Relaxed surfaces of Tm2Ni4InGa (Pmm2)

Miller indices refer to the conventional cell with roughly a = 5.0 Å, b = 3.9 Å, c = 6.6 Å. A slab's termination, or an adsorbate's site, needn't be the most stable one. Unless it was free, the lattice is the bulk crystal's, which may come from another functional.

A (001) slab (2 Ga, 2 In, 8 Ni and 4 Tm atoms), relaxed in RPBE with the first 10 atoms held:
16
Lattice="4.0282 0 0 0 5.0823 0 0 0 26.8437" pbc="T T F"
In 0 0 6.302
Tm 2.014 2.541 7.057
Ni 2.014 0 8.064
Ni 0 1.288 8.833
Ni 0 3.794 8.833
Ni 2.014 2.541 9.727
Tm 2.014 0 10.704
Ga 0 2.541 11.153
In 0 0 13.191
Tm 2.014 2.541 13.762
Ni 2.014 0 14.894
Ni 0 1.243 15.715
Ni 0 3.839 15.715
Ni 2.014 2.541 16.466
Tm 2.014 0 17.526
Ga 0 2.541 17.855

A (001) slab with H added as an adsorbate (4 Ga, 1 H, 4 In, 16 Ni and 8 Tm atoms), relaxed in RPBE with the first 20 atoms held:
33
Lattice="4.0282 5.0823 0 -4.0282 5.0823 0 0 0 26.8437" pbc="T T F"
In 0 0 6.302
In 0 5.082 6.302
Tm -2.014 2.541 7.057
Tm 2.014 2.541 7.057
Ni -2.014 5.082 8.064
Ni 2.014 5.082 8.064
Ni 0 1.288 8.833
Ni 0 3.794 8.833
Ni 0 6.37 8.833
Ni 0 8.877 8.833
Ni -2.014 2.541 9.727
Ni 2.014 2.541 9.727
Tm -2.014 5.082 10.704
Tm 2.014 5.082 10.704
Ga 0 2.541 11.153
Ga 0 7.623 11.153
In 0 0 13.191
In 0 5.082 13.191
Tm -2.014 2.541 13.762
Tm 2.014 2.541 13.762
Ni -2.023 5.082 14.922
Ni 2.023 5.082 14.922
Ni 0 3.843 15.647
Ni 0 6.321 15.647
Ni 0 1.269 15.691
Ni 0 8.895 15.691
Ni -2.014 2.541 16.496
Ni 2.014 2.541 16.496
Tm -2.209 5.082 17.618
Tm 2.209 5.082 17.618
Ga 0 2.732 17.814
Ga 0 7.433 17.814
H 0 0 18.815

A (001) slab with H added as an adsorbate (4 Ga, 1 H, 4 In, 16 Ni and 8 Tm atoms), relaxed in RPBE with the first 20 atoms held:
33
Lattice="4.0282 5.0823 0 -4.0282 5.0823 0 0 0 26.8437" pbc="T T F"
Ga 0 2.541 6.497
Ga 0 7.623 6.497
Tm -2.014 5.082 6.84
Tm 2.014 5.082 6.84
Ni -2.014 2.541 7.884
Ni 2.014 2.541 7.884
Ni 0 1.243 8.64
Ni 0 3.839 8.64
Ni 0 6.325 8.64
Ni 0 8.922 8.64
Ni -2.014 5.082 9.487
Ni 2.014 5.082 9.487
Tm -2.014 2.541 10.582
Tm 2.014 2.541 10.582
In 0 0 11.153
In 0 5.082 11.153
Ga 0 2.541 13.191
Ga 0 7.623 13.191
Tm -2.014 5.082 13.64
Tm 2.014 5.082 13.64
Ni -2.014 2.542 14.624
Ni 2.014 2.542 14.624
Ni 0 1.248 15.447
Ni 0 3.798 15.495
Ni 0 6.38 15.497
Ni 0 8.877 15.474
Ni -2.022 5.062 16.286
Ni 2.022 5.062 16.286
Tm -1.833 2.51 17.338
Tm 1.833 2.51 17.338
In 0 5.252 18.007
In 0 9.976 18.057
H 0 2.034 18.546

A (001) slab with H added as an adsorbate (4 Ga, 1 H, 4 In, 16 Ni and 8 Tm atoms), relaxed in RPBE with the first 20 atoms held:
33
Lattice="4.0282 5.0823 0 -4.0282 5.0823 0 0 0 26.8437" pbc="T T F"
In 0 0 6.302
In 0 5.082 6.302
Tm -2.014 2.541 7.057
Tm 2.014 2.541 7.057
Ni -2.014 5.082 8.064
Ni 2.014 5.082 8.064
Ni 0 1.288 8.833
Ni 0 3.794 8.833
Ni 0 6.37 8.833
Ni 0 8.877 8.833
Ni -2.014 2.541 9.727
Ni 2.014 2.541 9.727
Tm -2.014 5.082 10.704
Tm 2.014 5.082 10.704
Ga 0 2.541 11.153
Ga 0 7.623 11.153
In 0 0 13.191
In 0 5.082 13.191
Tm -2.014 2.541 13.762
Tm 2.014 2.541 13.762
Ni -2.015 5.082 14.873
Ni 2.014 5.082 14.873
Ni -0.001 6.337 15.697
Ni -0.001 8.91 15.697
Ni -0.001 1.235 15.769
Ni -0.001 3.847 15.769
Ni -2.004 7.623 16.482
Ni 2.004 7.623 16.471
Tm -2.01 5.08 17.478
Tm 2.018 5.085 17.478
Ga 0.005 2.541 17.853
Ga 0.002 7.623 17.852
H -0.037 2.541 19.457

A (001) slab with N added as an adsorbate (4 Ga, 4 In, 1 N, 16 Ni and 8 Tm atoms), relaxed in RPBE with the first 20 atoms held:
33
Lattice="4.0282 5.0823 0 -4.0282 5.0823 0 0 0 26.8437" pbc="T T F"
In 0 0 6.302
In 0 5.082 6.302
Tm -2.014 2.541 7.057
Tm 2.014 2.541 7.057
Ni -2.014 5.082 8.064
Ni 2.014 5.082 8.064
Ni 0 1.288 8.833
Ni 0 3.794 8.833
Ni 0 6.37 8.833
Ni 0 8.877 8.833
Ni -2.014 2.541 9.727
Ni 2.014 2.541 9.727
Tm -2.014 5.082 10.704
Tm 2.014 5.082 10.704
Ga 0 2.541 11.153
Ga 0 7.623 11.153
In 0 0 13.191
In 0 5.082 13.191
Tm -2.014 2.541 13.762
Tm 2.014 2.541 13.762
Ni -2.013 5.077 14.953
Ni 2.013 5.077 14.953
Ni 0 3.807 15.621
Ni 0 8.835 15.596
Ni 0 1.235 15.66
Ni 0 6.305 15.751
Ni -2.024 7.556 16.433
Ni 2.024 7.556 16.433
Tm -2.173 5.016 17.725
Tm 2.173 5.016 17.725
Ga 0 2.689 17.764
Ga 0 7.627 17.899
N 0 9.444 18.566

A (001) slab with N added as an adsorbate (4 Ga, 4 In, 1 N, 16 Ni and 8 Tm atoms), relaxed in RPBE with the first 20 atoms held:
33
Lattice="4.0282 5.0823 0 -4.0282 5.0823 0 0 0 26.8437" pbc="T T F"
Ga 0 2.541 6.497
Ga 0 7.623 6.497
Tm -2.014 5.082 6.84
Tm 2.014 5.082 6.84
Ni -2.014 2.541 7.884
Ni 2.014 2.541 7.884
Ni 0 1.243 8.64
Ni 0 3.839 8.64
Ni 0 6.325 8.64
Ni 0 8.922 8.64
Ni -2.014 5.082 9.487
Ni 2.014 5.082 9.487
Tm -2.014 2.541 10.582
Tm 2.014 2.541 10.582
In 0 0 11.153
In 0 5.082 11.153
Ga 0 2.541 13.191
Ga 0 7.623 13.191
Tm -2.014 5.082 13.64
Tm 2.014 5.082 13.64
Ni -2.004 7.623 14.65
Ni 2.004 7.623 14.65
Ni 0 1.256 15.421
Ni 0 3.826 15.421
Ni 0 6.345 15.463
Ni 0 8.902 15.463
Ni -2.014 5.082 16.276
Ni 2.014 5.082 16.276
Tm -2 2.541 17.455
Tm 2 2.541 17.455
In 0 0.078 18.055
In 0 5.004 18.055
N 0 2.541 18.233
